Relaxed structures from a DFT study of the reaction H* + H* → H2(g) (recombinative desorption) at neighbouring atoms of two dimers in one row (Si-H and Si-H) on H-covered Si(001)-2×1, calculated in a cell of four dimers

They can include metastable forms and reference structures, such as a clean host or a free molecule. Learned potentials proposed many of the starting structures, and made any amorphous part.

A slab (H24Si56), relaxed in r2SCAN+rVV10 with the first 32 atoms held:
80
Lattice="10.8716 0 0 0 10.8716 0 0 0 25" pbc="T T F"
H 1.917 0.801 6
H 7.353 0.801 6
H 0.801 1.917 6
H 6.237 1.917 6
H 4.635 3.519 6
H 10.07 3.519 6
H 3.519 4.635 6
H 8.955 4.635 6
H 1.917 6.237 6
H 7.353 6.237 6
H 0.801 7.353 6
H 6.237 7.353 6
H 4.635 8.955 6
H 10.07 8.955 6
H 3.519 10.07 6
H 8.955 10.07 6
Si 2.718 0 6.968
Si 8.154 0 6.968
Si 0 2.718 6.968
Si 5.436 2.718 6.968
Si 2.718 5.436 6.968
Si 8.154 5.436 6.968
Si 0 8.154 6.968
Si 5.436 8.154 6.968
Si 4.077 1.359 8.327
Si 9.513 1.359 8.327
Si 1.359 4.077 8.327
Si 6.795 4.077 8.327
Si 4.077 6.795 8.327
Si 9.513 6.795 8.327
Si 1.359 9.513 8.327
Si 6.795 9.513 8.327
Si 5.459 0.023 9.683
Si 2.741 2.741 9.683
Si 8.131 2.695 9.683
Si 5.413 5.413 9.683
Si 0.023 5.459 9.683
Si 2.695 8.131 9.683
Si 8.177 8.177 9.683
Si 10.848 10.848 9.683
Si 1.359 1.359 10.957
Si 9.513 4.077 10.957
Si 6.795 6.795 10.957
Si 4.077 9.513 10.957
Si 6.795 1.359 11.124
Si 4.077 4.077 11.124
Si 1.359 6.795 11.124
Si 9.513 9.513 11.124
Si 2.718 0 12.272
Si 0 2.718 12.272
Si 8.154 5.436 12.272
Si 5.436 8.154 12.272
Si 8.154 0 12.525
Si 5.436 2.718 12.525
Si 2.718 5.436 12.525
Si 0 8.154 12.525
Si 4 1.282 13.765
Si 9.59 1.436 13.765
Si 1.282 4 13.765
Si 6.872 4.154 13.765
Si 9.436 6.718 13.765
Si 4.154 6.872 13.765
Si 6.718 9.436 13.765
Si 1.436 9.59 13.765
Si 0.508 0.508 14.984
Si 2.211 2.211 14.984
Si 8.661 3.226 14.984
Si 10.364 4.928 14.984
Si 5.943 5.943 14.984
Si 7.646 7.646 14.984
Si 3.226 8.661 14.984
Si 4.929 10.364 14.984
H 0.13 0.129 16.378
H 2.589 2.589 16.378
H 8.283 2.848 16.378
H 10.742 5.306 16.378
H 5.565 5.565 16.378
H 8.024 8.024 16.378
H 2.847 8.283 16.378
H 5.307 10.743 16.378
